Relaxed point defects in HfTi4N4 (I4/m)

Each is one defect in a periodic cell, named by the atoms that it adds and removes. Nearby atoms may have rearranged, and its site needn't be the most stable one. Unless it was free, the lattice is the bulk crystal's, which may come from another functional.

One interstitial N atom (Hf8N33Ti32), relaxed in r2SCAN with the lattice free:
73
Lattice="-6.8303 6.8303 0 6.8303 6.8303 0 0 -6.8303 -8.4615" pbc="T T T"
Ti 0.723 -2.165 -6.362
N 2.707 -1.34 -6.357
Ti -4.677 0.716 -6.362
N -2.712 1.32 -6.357
Ti -0.728 2.146 -6.362
N -5.503 2.7 -6.357
Hf 3.412 3.406 -6.369
N -1.333 4.111 -6.357
Ti -2.159 6.095 -6.362
N -1.333 -2.725 -6.347
Ti -2.152 -0.722 -6.346
Ti 2.146 0.703 -6.346
N 4.113 1.321 -6.347
Ti 6.115 2.14 -6.346
N 1.328 2.705 -6.347
Hf -3.418 3.406 -6.342
Ti 0.71 4.672 -6.346
N 2.712 5.49 -6.347
N 0.702 -2.091 -4.241
N -2.085 -0.714 -4.236
Hf -0.003 -0.01 -4.239
N 2.079 0.695 -4.236
Ti -2.686 1.249 -4.244
Ti 4.144 1.249 -4.234
N -0.708 2.072 -4.241
Ti -5.575 2.674 -4.244
Ti 1.256 2.674 -4.234
Ti -1.261 4.137 -4.244
Ti 5.569 4.137 -4.234
N 0.702 4.739 -4.236
Ti -4.15 5.562 -4.244
Ti 2.68 5.562 -4.234
N -2.085 6.116 -4.241
Hf -0.003 6.821 -4.239
N 2.079 7.525 -4.241
N -0.708 8.902 -4.236
Ti 2.153 0.716 -2.116
N -2.718 1.321 -2.131
Ti -0.715 2.14 -2.131
N 1.327 2.7 -2.121
Hf -3.418 3.406 -2.109
Hf 3.412 3.406 -2.136
N -1.333 4.106 -2.131
N 5.497 4.111 -2.121
Ti -6.121 4.672 -2.131
Ti 0.723 4.665 -2.116
N -4.118 5.49 -2.131
N 2.707 5.491 -2.121
Ti -2.152 6.108 -2.131
Ti 4.672 6.095 -2.116
Ti 2.146 7.533 -2.131
N -2.712 8.151 -2.121
Ti -0.728 8.976 -2.116
N 1.328 9.536 -2.131
N -0.712 2.075 -0.008
Ti 1.277 2.672 -0.008
Ti -1.296 4.104 -0.008
N 0.699 4.742 -0.008
Ti -4.116 5.528 -0.008
Ti 2.679 5.541 -0.008
N -2.088 6.112 -0.008
N 4.749 6.119 -0.008
Hf -0.003 6.821 -0.008
Hf 6.827 6.821 -0.008
N -4.755 7.522 -0.008
N 2.082 7.53 -0.008
Ti -2.685 8.1 -0.008
Ti 4.111 8.114 -0.008
N -0.705 8.899 -0.008
Ti 1.29 9.538 -0.008
N 3.412 10.236 -0.008
Ti -1.283 10.969 -0.008
N 0.706 11.566 -0.008
